Relaxed structures from a DFT study of Sn on Bi's site in free-standing monolayer BiOCl

They can include metastable forms and reference structures, such as a clean host or a free molecule. Learned potentials proposed many of the starting structures, and made any amorphous part.

A slab (Bi49Cl50O50Sn, charge -1), relaxed in HSE06:
150
Lattice="19.2772 0 0 0 19.2772 0 0 0 21" pbc="T T F"
Cl 3.86 -0.001 7.827
Cl 7.711 0 7.822
Cl 11.564 0 7.822
Cl 15.417 -0.002 7.828
Cl 11.562 3.85 7.812
Cl 3.861 3.86 7.828
Cl 7.713 3.851 7.811
Cl 15.414 3.86 7.828
Cl 19.275 3.856 7.827
Cl -0.001 7.71 7.821
Cl 3.849 7.712 7.811
Cl 7.712 7.712 7.804
Cl 11.564 7.712 7.804
Cl 15.426 7.714 7.811
Cl 0 11.564 7.822
Cl 3.85 11.561 7.811
Cl 7.712 11.563 7.804
Cl 11.564 11.563 7.804
Cl 15.426 11.561 7.812
Cl -0.001 15.416 7.827
Cl 3.863 15.414 7.828
Cl 7.715 15.426 7.811
Cl 11.562 15.426 7.812
Cl 15.413 15.413 7.829
Cl 0 19.274 7.843
Bi 5.775 1.929 9.24
Bi 9.64 1.924 9.228
Bi 13.504 1.929 9.241
Bi 1.931 5.776 9.24
Bi 5.779 5.776 9.227
Bi 9.64 5.783 9.22
Bi 13.502 5.776 9.228
Bi 17.35 5.775 9.241
Bi 1.925 9.64 9.227
Bi 5.784 9.639 9.22
Bi 9.639 9.639 9.213
Bi 13.494 9.639 9.22
Bi 17.352 9.64 9.227
Bi 1.929 13.504 9.241
Bi 5.777 13.501 9.227
Bi 9.639 13.494 9.22
Bi 13.502 13.501 9.228
Bi 17.349 13.505 9.241
Bi 5.774 17.348 9.241
Bi 13.504 17.348 9.242
Bi 9.639 17.352 9.228
Bi 1.912 1.912 9.269
Bi 17.367 1.912 9.27
Bi 1.911 17.368 9.269
Bi 17.367 17.368 9.27
O 1.955 -0.001 10.502
O 5.776 0 10.497
O 9.639 0 10.487
O 13.502 0 10.499
O 17.323 0 10.503
O 3.863 1.937 10.509
O 7.712 1.924 10.486
O 11.565 1.924 10.486
O 15.415 1.937 10.51
O 0 1.954 10.503
O 1.937 3.862 10.508
O 5.799 3.859 10.478
O 9.639 3.855 10.475
O 13.478 3.859 10.478
O 17.34 3.862 10.509
O 0 5.775 10.497
O 3.859 5.799 10.478
O 7.716 5.788 10.476
O 11.562 5.788 10.477
O 15.418 5.799 10.478
O 1.924 7.712 10.485
O 5.788 7.715 10.476
O 9.639 7.713 10.47
O 13.49 7.715 10.477
O 17.354 7.712 10.486
O 0 9.639 10.487
O 3.855 9.638 10.475
O 7.713 9.638 10.469
O 11.564 9.638 10.47
O 15.422 9.638 10.475
O 1.924 11.565 10.486
O 5.788 11.561 10.476
O 9.639 11.563 10.47
O 13.489 11.561 10.477
O 17.354 11.565 10.486
O 0 13.502 10.497
O 3.86 13.478 10.478
O 7.716 13.489 10.477
O 11.562 13.489 10.478
O 15.418 13.478 10.479
O 1.938 15.414 10.509
O 5.8 15.417 10.478
O 9.639 15.422 10.475
O 13.478 15.417 10.479
O 17.34 15.414 10.51
O 0 17.322 10.502
O 3.863 17.34 10.509
O 15.414 17.34 10.51
O 7.712 17.353 10.486
O 11.565 17.353 10.487
Bi 7.709 0 11.743
Bi 11.571 0 11.744
Bi 7.71 3.858 11.734
Bi 11.57 3.858 11.735
Bi 0.001 7.71 11.743
Bi 3.859 7.71 11.734
Bi 7.713 7.712 11.73
Bi 11.566 7.713 11.731
Bi 15.42 7.71 11.734
Bi 0.001 11.571 11.743
Bi 3.859 11.569 11.734
Bi 7.713 11.565 11.73
Bi 11.566 11.566 11.731
Bi 15.42 11.57 11.735
Bi 7.709 15.42 11.735
Bi 11.57 15.42 11.735
Sn 0.001 0.004 11.823
Bi 3.833 0.001 11.756
Bi 15.446 0.001 11.757
Bi 0.003 3.835 11.756
Bi 3.849 3.848 11.772
Bi 15.433 3.847 11.774
Bi 0.003 15.447 11.757
Bi 3.847 15.432 11.773
Bi 15.434 15.432 11.774
Cl 9.638 5.795 13.146
Cl 1.928 9.638 13.15
Cl 5.794 9.638 13.145
Cl 9.638 9.638 13.144
Cl 13.484 9.638 13.146
Cl 9.638 13.482 13.146
Cl 9.638 1.929 13.15
Cl 13.467 1.949 13.157
Cl 5.809 1.95 13.157
Cl 2.06 2.06 13.195
Cl 17.216 2.059 13.196
Cl 1.948 5.808 13.156
Cl 5.806 5.807 13.152
Cl 13.47 5.807 13.152
Cl 17.328 5.808 13.156
Cl 17.351 9.638 13.15
Cl 1.95 13.467 13.157
Cl 5.807 13.47 13.152
Cl 13.47 13.469 13.153
Cl 17.327 13.467 13.157
Cl 2.059 17.216 13.195
Cl 17.218 17.217 13.196
Cl 5.81 17.328 13.157
Cl 9.638 17.35 13.151
Cl 13.466 17.329 13.158

A slab (Bi49Cl50O50Sn, charge -2, net moment 1 μB), relaxed in r2SCAN+rVV10:
150
Lattice="19.2536 0 0 0 19.2536 0 0 0 21" pbc="T T F"
Cl 3.858 -0.001 7.82
Cl 7.702 0 7.813
Cl 11.553 0.001 7.813
Cl 15.398 -0.001 7.821
Cl 7.705 3.848 7.802
Cl 11.551 3.848 7.802
Cl 0.002 3.851 7.819
Cl 3.857 3.853 7.819
Cl 15.401 3.853 7.82
Cl 0.001 7.7 7.812
Cl 3.847 7.704 7.802
Cl 7.702 7.702 7.792
Cl 11.554 7.702 7.793
Cl 15.41 7.704 7.803
Cl 3.848 11.55 7.802
Cl 15.408 11.548 7.803
Cl 0.001 11.553 7.813
Cl 7.703 11.551 7.792
Cl 11.553 11.55 7.793
Cl 0 15.4 7.819
Cl 3.857 15.399 7.82
Cl 7.706 15.406 7.803
Cl 11.551 15.407 7.803
Cl 15.398 15.399 7.821
Cl 0.001 19.252 7.832
Bi 5.768 1.924 9.236
Bi 9.63 1.919 9.222
Bi 13.492 1.923 9.236
Bi 1.927 5.768 9.235
Bi 5.773 5.77 9.218
Bi 9.629 5.773 9.211
Bi 13.486 5.769 9.219
Bi 17.332 5.767 9.236
Bi 1.921 9.629 9.222
Bi 5.776 9.627 9.21
Bi 9.628 9.626 9.204
Bi 13.479 9.627 9.211
Bi 17.333 9.629 9.223
Bi 1.927 13.489 9.236
Bi 5.773 13.484 9.219
Bi 9.629 13.479 9.211
Bi 13.486 13.484 9.22
Bi 17.333 13.491 9.237
Bi 5.766 17.33 9.236
Bi 9.629 17.332 9.223
Bi 13.492 17.329 9.237
Bi 1.912 1.913 9.264
Bi 17.346 1.912 9.265
Bi 1.912 17.347 9.264
Bi 17.348 17.346 9.265
O 1.943 0 10.506
O 5.769 0 10.5
O 9.628 0 10.486
O 13.487 0 10.5
O 17.314 -0.001 10.507
O 0.002 1.94 10.507
O 3.858 1.933 10.51
O 7.705 1.922 10.486
O 11.551 1.922 10.486
O 15.399 1.932 10.511
O 1.934 3.856 10.509
O 5.791 3.854 10.478
O 9.628 3.852 10.473
O 13.466 3.855 10.479
O 17.323 3.856 10.51
O 0.002 5.767 10.499
O 3.855 5.789 10.477
O 7.706 5.78 10.474
O 11.55 5.78 10.474
O 15.401 5.789 10.478
O 1.923 7.703 10.486
O 5.781 7.705 10.474
O 9.628 7.703 10.466
O 13.475 7.705 10.475
O 17.334 7.703 10.486
O 0.002 9.627 10.487
O 3.852 9.627 10.474
O 7.705 9.626 10.466
O 11.551 9.626 10.466
O 15.404 9.626 10.474
O 5.781 11.548 10.474
O 9.628 11.549 10.466
O 13.475 11.548 10.475
O 1.923 11.551 10.486
O 17.333 11.551 10.487
O 0.001 13.487 10.5
O 3.856 13.464 10.478
O 7.707 13.473 10.475
O 11.55 13.472 10.475
O 15.4 13.464 10.479
O 1.934 15.396 10.51
O 5.791 15.399 10.479
O 9.628 15.402 10.474
O 13.465 15.399 10.48
O 17.322 15.397 10.51
O 0.002 17.312 10.506
O 3.859 17.32 10.51
O 7.705 17.331 10.487
O 11.552 17.331 10.487
O 15.398 17.321 10.511
Bi 7.699 0 11.749
Bi 11.56 -0.002 11.749
Bi 7.703 3.852 11.738
Bi 11.556 3.851 11.739
Bi 0.001 7.699 11.749
Bi 3.855 7.702 11.738
Bi 7.705 7.703 11.732
Bi 11.551 7.702 11.732
Bi 15.401 7.701 11.739
Bi 0.001 11.559 11.75
Bi 3.855 11.553 11.738
Bi 7.705 11.55 11.732
Bi 11.552 11.55 11.732
Bi 15.402 11.554 11.739
Bi 7.702 15.401 11.739
Bi 11.556 15.4 11.739
Sn 0.002 0.006 11.81
Bi 3.822 0.002 11.768
Bi 15.435 0 11.768
Bi 0.004 3.826 11.767
Bi 3.85 3.848 11.775
Bi 15.41 3.848 11.777
Bi 0.005 15.435 11.768
Bi 3.85 15.407 11.776
Bi 15.411 15.407 11.777
Cl 5.802 1.943 13.167
Cl 9.627 1.93 13.159
Cl 13.453 1.943 13.167
Cl 2.058 2.054 13.207
Cl 17.2 2.053 13.208
Cl 1.942 5.798 13.166
Cl 5.798 5.798 13.161
Cl 9.627 5.788 13.153
Cl 13.456 5.798 13.162
Cl 17.312 5.798 13.167
Cl 1.929 9.626 13.16
Cl 5.786 9.626 13.153
Cl 9.627 9.626 13.151
Cl 13.47 9.625 13.153
Cl 17.328 9.626 13.16
Cl 1.943 13.452 13.167
Cl 5.799 13.454 13.162
Cl 9.628 13.464 13.154
Cl 13.455 13.453 13.162
Cl 17.311 13.452 13.167
Cl 2.055 17.196 13.207
Cl 17.199 17.198 13.208
Cl 5.803 17.309 13.167
Cl 9.628 17.324 13.16
Cl 13.452 17.311 13.168

A slab (Bi49Cl50O50Sn, charge +1), relaxed in HSE06:
150
Lattice="19.2772 0 0 0 19.2772 0 0 0 21" pbc="T T F"
Cl 0 -0.002 7.83
Cl 15.429 0.01 7.848
Cl 19.267 3.847 7.848
Cl 3.863 3.862 7.841
Cl 7.731 3.852 7.843
Cl 3.851 7.73 7.843
Cl 15.425 11.546 7.843
Cl 0.011 15.428 7.848
Cl 11.546 15.425 7.843
Cl 15.414 15.413 7.84
Cl 3.848 19.265 7.848
Cl 11.572 0.012 7.859
Cl 11.59 3.849 7.872
Cl 15.454 3.822 7.864
Cl 7.721 7.721 7.856
Cl 11.584 7.693 7.86
Cl 15.428 7.686 7.872
Cl 19.265 7.704 7.86
Cl 0.012 11.571 7.859
Cl 3.85 11.589 7.872
Cl 7.694 11.583 7.86
Cl 11.555 11.555 7.856
Cl 7.687 15.427 7.872
Cl 3.823 15.454 7.863
Cl 7.705 19.265 7.859
Bi 1.937 1.939 9.18
Bi 9.652 1.925 9.242
Bi 5.813 1.952 9.223
Bi 17.318 1.96 9.209
Bi 1.951 5.814 9.223
Bi 5.794 5.793 9.228
Bi 9.648 5.782 9.24
Bi 13.487 5.79 9.242
Bi 5.783 9.648 9.24
Bi 9.639 9.639 9.243
Bi 13.495 9.63 9.24
Bi 17.352 9.627 9.242
Bi 1.925 9.652 9.242
Bi 5.791 13.487 9.242
Bi 9.631 13.495 9.24
Bi 13.485 13.485 9.228
Bi 17.326 13.465 9.223
Bi 1.959 17.318 9.209
Bi 13.465 17.326 9.222
Bi 17.34 17.341 9.178
Bi 9.627 17.352 9.242
Bi 13.506 1.901 9.256
Bi 17.376 5.774 9.256
Bi 1.901 13.506 9.256
Bi 5.773 17.377 9.256
O 1.877 0.032 10.479
O 5.775 0.014 10.51
O 9.639 0 10.506
O 0.032 1.877 10.479
O 3.859 1.928 10.472
O 7.717 1.925 10.495
O 11.575 1.923 10.508
O 15.458 1.902 10.515
O 13.52 3.845 10.519
O 17.376 3.819 10.516
O 1.928 3.859 10.472
O 5.81 3.859 10.468
O 9.646 3.854 10.503
O 0.015 5.774 10.51
O 3.859 5.81 10.468
O 7.719 5.789 10.496
O 11.578 5.774 10.505
O 15.432 5.757 10.519
O 1.925 7.716 10.495
O 5.79 7.719 10.496
O 9.647 7.71 10.503
O 13.504 7.7 10.505
O 17.354 7.702 10.509
O 0 9.639 10.506
O 3.854 9.646 10.503
O 7.71 9.646 10.502
O 11.567 9.631 10.502
O 15.424 9.631 10.503
O 1.923 11.575 10.508
O 5.774 11.577 10.505
O 9.631 11.567 10.502
O 13.488 11.558 10.496
O 17.352 11.561 10.495
O 3.845 13.52 10.519
O 7.7 13.503 10.505
O 11.559 13.488 10.496
O 15.419 13.468 10.467
O 19.262 13.503 10.509
O 5.758 15.432 10.519
O 9.632 15.423 10.503
O 13.468 15.419 10.467
O 17.35 15.419 10.471
O 1.902 15.458 10.515
O 15.419 17.35 10.471
O 3.819 17.375 10.515
O 7.703 17.354 10.508
O 11.561 17.352 10.495
O 19.244 17.4 10.479
O 17.399 19.245 10.478
O 13.503 19.262 10.509
Sn 0 -0.001 11.42
Bi 3.858 0.072 11.745
Bi 0.07 3.859 11.745
Bi 7.712 3.866 11.747
Bi 15.389 3.889 11.737
Bi 3.867 7.712 11.746
Bi 15.411 11.567 11.746
Bi 3.888 15.39 11.736
Bi 11.567 15.411 11.746
Bi 19.206 15.42 11.744
Bi 15.419 19.207 11.744
Bi 7.714 0.007 11.765
Bi 11.559 3.847 11.771
Bi 3.853 3.855 11.76
Bi 0.007 7.715 11.766
Bi 7.715 7.714 11.758
Bi 11.566 7.712 11.761
Bi 15.43 7.72 11.772
Bi 3.847 11.559 11.771
Bi 7.712 11.566 11.761
Bi 11.564 11.564 11.758
Bi 19.271 11.564 11.765
Bi 7.72 15.431 11.771
Bi 15.424 15.425 11.76
Bi 11.564 19.271 11.765
Cl 5.762 1.929 13.13
Cl 9.647 1.927 13.148
Cl 2.103 2.101 13.141
Cl 1.931 5.761 13.13
Cl 5.791 5.79 13.137
Cl 9.649 5.776 13.144
Cl 1.927 9.646 13.148
Cl 5.776 9.649 13.144
Cl 9.639 9.638 13.144
Cl 13.501 9.627 13.144
Cl 17.35 9.63 13.148
Cl 9.628 13.501 13.144
Cl 13.486 13.486 13.137
Cl 17.347 13.516 13.13
Cl 17.18 17.178 13.138
Cl 9.631 17.349 13.147
Cl 13.517 17.345 13.13
Cl 18.04 1.238 13.17
Cl 13.522 1.901 13.154
Cl 13.531 5.746 13.151
Cl 17.375 5.754 13.154
Cl 1.902 13.521 13.153
Cl 5.746 13.53 13.15
Cl 5.756 17.374 13.153
Cl 1.24 18.038 13.169

A slab (Bi49Cl50O50Sn, net moment 1 μB), relaxed in HSE06:
150
Lattice="19.2772 0 0 0 19.2772 0 0 0 21" pbc="T T F"
Cl 3.861 -0.001 7.842
Cl 15.416 -0.002 7.842
Cl -0.001 3.859 7.842
Cl 0 15.416 7.842
Cl 0 19.275 7.824
Cl 7.713 0.001 7.862
Cl 11.563 0 7.862
Cl 3.854 3.854 7.85
Cl 7.714 3.855 7.866
Cl 11.563 3.854 7.866
Cl 15.422 3.854 7.85
Cl 0 7.712 7.862
Cl 3.853 7.713 7.866
Cl 7.71 7.71 7.87
Cl 11.567 7.71 7.87
Cl 15.423 7.713 7.866
Cl 0 11.564 7.862
Cl 3.854 11.563 7.866
Cl 7.711 11.565 7.87
Cl 11.566 11.565 7.87
Cl 15.423 11.563 7.866
Cl 3.856 15.422 7.85
Cl 7.714 15.423 7.866
Cl 11.562 15.422 7.866
Cl 15.421 15.421 7.85
Bi 1.944 1.944 9.216
Bi 17.335 1.945 9.217
Bi 1.944 17.336 9.217
Bi 17.335 17.336 9.217
Bi 5.789 1.921 9.26
Bi 9.639 1.928 9.266
Bi 13.49 1.921 9.26
Bi 1.922 5.789 9.26
Bi 5.78 5.779 9.265
Bi 9.639 5.782 9.265
Bi 13.499 5.78 9.265
Bi 17.357 5.789 9.26
Bi 1.929 9.64 9.265
Bi 5.783 9.639 9.265
Bi 9.639 9.639 9.266
Bi 13.496 9.639 9.265
Bi 17.349 9.64 9.266
Bi 1.921 13.49 9.26
Bi 5.78 13.499 9.265
Bi 9.639 13.496 9.265
Bi 13.499 13.499 9.265
Bi 17.357 13.491 9.261
Bi 9.639 17.349 9.266
Bi 5.788 17.356 9.26
Bi 13.49 17.357 9.26
O 1.898 0 10.479
O 5.781 0 10.517
O 9.639 0 10.524
O 13.496 0 10.517
O 17.38 0 10.48
O 0 1.898 10.479
O 3.844 1.921 10.496
O 7.71 1.926 10.521
O 11.568 1.926 10.521
O 15.433 1.92 10.496
O 1.921 3.844 10.496
O 5.78 3.85 10.517
O 13.498 3.849 10.517
O 17.357 3.844 10.495
O 9.639 3.855 10.524
O 0 5.781 10.517
O 3.849 5.78 10.517
O 7.708 5.78 10.522
O 11.569 5.78 10.522
O 15.428 5.78 10.517
O 1.926 7.71 10.52
O 5.78 7.708 10.522
O 9.639 7.709 10.524
O 13.497 7.708 10.522
O 17.351 7.71 10.52
O 0 9.639 10.524
O 3.854 9.639 10.523
O 7.71 9.638 10.524
O 11.568 9.638 10.524
O 15.423 9.639 10.523
O 1.926 11.568 10.521
O 5.781 11.569 10.522
O 9.639 11.567 10.524
O 13.497 11.569 10.522
O 17.351 11.568 10.521
O 0 13.496 10.517
O 3.85 13.497 10.517
O 7.708 13.496 10.522
O 11.569 13.496 10.522
O 15.428 13.497 10.517
O 1.921 15.433 10.496
O 5.78 15.428 10.517
O 9.639 15.423 10.523
O 13.497 15.428 10.517
O 17.357 15.433 10.496
O 0 17.379 10.48
O 3.845 17.357 10.496
O 7.71 17.351 10.521
O 11.567 17.351 10.521
O 15.433 17.356 10.496
Sn 0.001 0.002 11.506
Bi 3.82 0.001 11.77
Bi 7.706 0 11.778
Bi 11.572 0 11.778
Bi 15.458 0.001 11.771
Bi 0.002 3.822 11.77
Bi 3.843 3.842 11.77
Bi 15.437 3.843 11.77
Bi 7.707 3.855 11.778
Bi 11.572 3.855 11.778
Bi 0.001 7.707 11.777
Bi 3.856 7.707 11.777
Bi 7.71 7.71 11.78
Bi 11.568 7.71 11.78
Bi 15.423 7.707 11.777
Bi 0 11.573 11.777
Bi 3.855 11.572 11.778
Bi 7.71 11.568 11.78
Bi 11.568 11.568 11.78
Bi 15.423 11.572 11.778
Bi 3.842 15.437 11.771
Bi 7.707 15.423 11.778
Bi 11.572 15.423 11.778
Bi 15.438 15.437 11.771
Bi 0.001 15.46 11.771
Cl 1.912 1.912 13.121
Cl 17.364 1.911 13.122
Cl 1.915 17.36 13.123
Cl 17.361 17.36 13.123
Cl 5.761 1.923 13.165
Cl 9.638 1.929 13.175
Cl 13.516 1.922 13.165
Cl 1.921 5.76 13.165
Cl 5.776 5.777 13.171
Cl 9.639 5.782 13.175
Cl 13.5 5.777 13.171
Cl 17.354 5.76 13.165
Cl 1.928 9.637 13.175
Cl 5.781 9.638 13.175
Cl 9.638 9.638 13.176
Cl 13.496 9.638 13.175
Cl 17.349 9.638 13.175
Cl 1.923 13.515 13.165
Cl 5.777 13.499 13.171
Cl 9.638 13.494 13.175
Cl 13.499 13.499 13.171
Cl 17.354 13.515 13.165
Cl 9.638 17.349 13.175
Cl 5.762 17.354 13.165
Cl 13.514 17.354 13.165

A slab (Bi49Cl50O50Sn, net moment 1 μB), relaxed in HSE06:
150
Lattice="19.2772 0 0 0 19.2772 0 0 0 21" pbc="T T F"
Cl -0.001 0 7.825
Cl 3.861 0.001 7.84
Cl 15.417 -0.002 7.841
Cl 0.001 3.861 7.841
Cl 3.857 3.856 7.848
Cl 15.425 3.852 7.849
Cl 3.852 15.425 7.848
Cl 15.421 15.42 7.847
Cl 19.275 15.416 7.84
Cl 7.716 -0.002 7.86
Cl 11.562 -0.001 7.86
Cl 7.716 3.859 7.864
Cl 11.565 3.856 7.865
Cl 0.001 7.716 7.86
Cl 3.859 7.716 7.865
Cl 7.713 7.713 7.869
Cl 11.567 7.71 7.869
Cl 15.421 7.713 7.865
Cl 0.001 11.562 7.86
Cl 3.857 11.566 7.866
Cl 7.709 11.569 7.87
Cl 11.564 11.565 7.869
Cl 15.418 11.561 7.864
Cl 7.712 15.42 7.866
Cl 11.561 15.418 7.865
Bi 1.941 1.94 9.214
Bi 17.333 1.944 9.216
Bi 1.948 17.33 9.213
Bi 17.337 17.336 9.213
Bi 5.785 1.921 9.259
Bi 9.638 1.925 9.264
Bi 13.489 1.922 9.26
Bi 1.919 5.784 9.26
Bi 5.777 5.777 9.263
Bi 9.636 5.78 9.263
Bi 13.495 5.782 9.263
Bi 17.356 5.788 9.26
Bi 1.926 9.637 9.264
Bi 5.78 9.635 9.263
Bi 9.639 9.638 9.265
Bi 13.497 9.641 9.263
Bi 17.352 9.639 9.264
Bi 1.923 13.487 9.259
Bi 5.784 13.493 9.264
Bi 9.642 13.497 9.264
Bi 13.5 13.5 9.263
Bi 17.357 13.492 9.259
Bi 5.79 17.355 9.259
Bi 9.64 17.351 9.265
Bi 13.493 17.358 9.26
O 1.899 0 10.474
O 5.782 0 10.515
O 9.639 0 10.521
O 13.496 0 10.515
O 17.38 0 10.478
O 0 1.897 10.478
O 3.845 1.921 10.493
O 7.71 1.926 10.519
O 11.567 1.926 10.519
O 15.433 1.92 10.495
O 1.92 3.844 10.494
O 5.78 3.849 10.514
O 13.497 3.849 10.516
O 17.357 3.844 10.496
O 9.639 3.855 10.522
O 0 5.781 10.515
O 3.85 5.78 10.514
O 7.709 5.781 10.52
O 11.569 5.78 10.521
O 15.428 5.78 10.516
O 1.927 7.71 10.519
O 5.781 7.708 10.521
O 9.639 7.71 10.523
O 13.497 7.708 10.521
O 17.351 7.71 10.519
O 0.001 9.638 10.521
O 3.855 9.638 10.523
O 7.71 9.639 10.524
O 11.567 9.638 10.523
O 15.422 9.638 10.522
O 1.927 11.567 10.519
O 5.78 11.569 10.522
O 9.638 11.567 10.524
O 13.496 11.569 10.521
O 17.351 11.567 10.519
O 0 13.495 10.515
O 3.849 13.498 10.517
O 7.708 13.497 10.522
O 11.569 13.496 10.521
O 15.428 13.497 10.514
O 1.92 15.433 10.494
O 5.779 15.428 10.517
O 9.639 15.422 10.523
O 13.498 15.428 10.515
O 17.357 15.432 10.493
O 0 17.378 10.474
O 3.845 17.357 10.495
O 7.711 17.351 10.519
O 11.567 17.35 10.519
O 15.434 17.357 10.494
Sn 0.005 19.272 11.502
Bi 7.704 0.001 11.776
Bi 11.575 0 11.776
Bi 15.464 0.007 11.769
Bi 3.837 3.837 11.768
Bi 15.428 3.85 11.77
Bi 19.271 3.813 11.77
Bi 7.703 3.853 11.776
Bi 11.565 3.856 11.775
Bi 0.001 7.702 11.776
Bi 3.854 7.702 11.777
Bi 7.708 7.707 11.778
Bi 11.565 7.712 11.777
Bi 15.422 7.711 11.776
Bi 0 11.573 11.777
Bi 3.856 11.563 11.777
Bi 7.713 11.564 11.778
Bi 11.57 11.569 11.778
Bi 15.424 11.574 11.776
Bi 3.852 15.425 11.768
Bi 7.713 15.421 11.777
Bi 11.575 15.424 11.777
Bi 15.44 15.44 11.768
Bi 0.007 15.459 11.767
Bi 3.819 19.271 11.767
Cl 1.92 1.921 13.124
Cl 17.364 1.913 13.121
Cl 1.899 17.377 13.117
Cl 17.357 17.358 13.124
Cl 5.766 1.924 13.162
Cl 9.639 1.929 13.173
Cl 13.518 1.919 13.163
Cl 1.926 5.765 13.162
Cl 5.778 5.778 13.17
Cl 9.64 5.781 13.174
Cl 13.506 5.771 13.171
Cl 17.358 5.76 13.163
Cl 1.93 9.64 13.174
Cl 5.78 9.641 13.174
Cl 9.638 9.639 13.175
Cl 13.497 9.637 13.174
Cl 17.348 9.638 13.173
Cl 1.916 13.519 13.163
Cl 5.769 13.508 13.171
Cl 9.637 13.497 13.174
Cl 13.5 13.499 13.17
Cl 17.353 13.512 13.162
Cl 9.638 17.347 13.174
Cl 5.758 17.36 13.163
Cl 13.513 17.351 13.163

A slab (Bi49Cl50O50Sn, charge -1), relaxed in HSE06:
150
Lattice="19.2772 0 0 0 19.2772 0 0 0 21" pbc="T T F"
Cl 0 -0.001 7.844
Cl 3.859 -0.001 7.827
Cl 7.71 0 7.822
Cl 11.567 0 7.822
Cl 15.418 -0.001 7.827
Cl 0 3.857 7.827
Cl 3.862 3.862 7.829
Cl 7.714 3.85 7.812
Cl 11.563 3.85 7.811
Cl 15.415 3.861 7.829
Cl 0 7.709 7.822
Cl 3.85 7.713 7.812
Cl 7.713 7.713 7.805
Cl 11.564 7.713 7.805
Cl 15.428 7.713 7.812
Cl 0 11.566 7.822
Cl 3.85 11.562 7.811
Cl 7.713 11.563 7.805
Cl 11.564 11.563 7.805
Cl 15.427 11.562 7.811
Cl 0 15.417 7.827
Cl 3.863 15.414 7.828
Cl 7.715 15.427 7.812
Cl 11.563 15.427 7.811
Cl 15.414 15.414 7.828
Bi 5.775 1.929 9.241
Bi 9.639 1.925 9.228
Bi 13.503 1.929 9.241
Bi 1.93 5.776 9.241
Bi 5.777 5.777 9.228
Bi 9.639 5.783 9.22
Bi 13.501 5.777 9.228
Bi 17.349 5.776 9.241
Bi 1.926 9.639 9.228
Bi 5.784 9.639 9.22
Bi 9.639 9.639 9.213
Bi 13.494 9.639 9.22
Bi 17.352 9.64 9.228
Bi 1.929 13.504 9.241
Bi 5.777 13.501 9.228
Bi 9.639 13.494 9.221
Bi 13.501 13.501 9.228
Bi 17.349 13.504 9.241
Bi 5.774 17.349 9.241
Bi 13.504 17.349 9.241
Bi 9.639 17.352 9.228
Bi 1.911 1.913 9.269
Bi 17.366 1.913 9.269
Bi 1.912 17.368 9.269
Bi 17.366 17.367 9.269
O 1.955 0 10.502
O 5.775 0 10.497
O 9.639 0 10.487
O 13.503 0 10.497
O 17.323 0 10.502
O 3.863 1.938 10.51
O 7.712 1.924 10.486
O 11.565 1.924 10.486
O 15.415 1.938 10.509
O 0 1.955 10.502
O 1.938 3.863 10.51
O 5.8 3.86 10.479
O 9.639 3.855 10.475
O 13.478 3.86 10.479
O 17.34 3.863 10.509
O 0 5.774 10.498
O 3.86 5.8 10.479
O 7.716 5.788 10.478
O 11.562 5.788 10.478
O 15.418 5.8 10.479
O 1.924 7.712 10.486
O 5.788 7.716 10.478
O 9.639 7.713 10.47
O 13.489 7.716 10.478
O 17.354 7.712 10.486
O 0 9.639 10.487
O 3.855 9.639 10.475
O 7.713 9.638 10.47
O 11.564 9.638 10.47
O 15.423 9.638 10.475
O 1.924 11.565 10.486
O 5.788 11.561 10.478
O 9.639 11.564 10.47
O 13.489 11.561 10.478
O 17.354 11.565 10.486
O 0 13.502 10.497
O 3.86 13.478 10.478
O 7.716 13.489 10.478
O 11.562 13.489 10.478
O 15.417 13.478 10.479
O 1.938 15.414 10.509
O 5.8 15.417 10.479
O 9.639 15.422 10.475
O 13.478 15.417 10.479
O 17.34 15.415 10.509
O 0 17.323 10.502
O 3.863 17.339 10.509
O 15.415 17.339 10.509
O 7.713 17.353 10.487
O 11.565 17.353 10.486
Bi 7.708 0 11.743
Bi 11.57 0 11.743
Bi 7.709 3.858 11.735
Bi 11.569 3.858 11.735
Bi 0 7.71 11.743
Bi 3.859 7.709 11.735
Bi 7.713 7.713 11.731
Bi 11.565 7.713 11.731
Bi 15.419 7.71 11.735
Bi 0 11.57 11.743
Bi 3.858 11.57 11.735
Bi 7.713 11.565 11.731
Bi 11.565 11.565 11.731
Bi 15.42 11.57 11.735
Bi 7.709 15.419 11.735
Bi 11.57 15.419 11.735
Sn 0 0.001 11.82
Bi 3.832 0.002 11.757
Bi 15.446 0.002 11.757
Bi 0 3.834 11.757
Bi 3.847 3.847 11.773
Bi 15.431 3.848 11.773
Bi 0.001 15.447 11.756
Bi 3.847 15.432 11.773
Bi 15.433 15.432 11.773
Cl 9.639 5.793 13.147
Cl 5.793 9.638 13.147
Cl 9.639 9.638 13.145
Cl 13.484 9.638 13.147
Cl 9.639 13.483 13.147
Cl 5.81 1.949 13.157
Cl 9.639 1.927 13.151
Cl 13.467 1.949 13.157
Cl 2.061 2.058 13.195
Cl 17.216 2.059 13.195
Cl 1.949 5.808 13.157
Cl 5.807 5.807 13.153
Cl 13.47 5.807 13.153
Cl 17.328 5.808 13.157
Cl 1.927 9.638 13.151
Cl 17.35 9.637 13.15
Cl 1.949 13.466 13.157
Cl 5.808 13.469 13.153
Cl 13.469 13.469 13.153
Cl 17.327 13.466 13.157
Cl 2.059 17.216 13.194
Cl 17.218 17.217 13.194
Cl 5.81 17.327 13.157
Cl 9.639 17.35 13.151
Cl 13.467 17.327 13.157
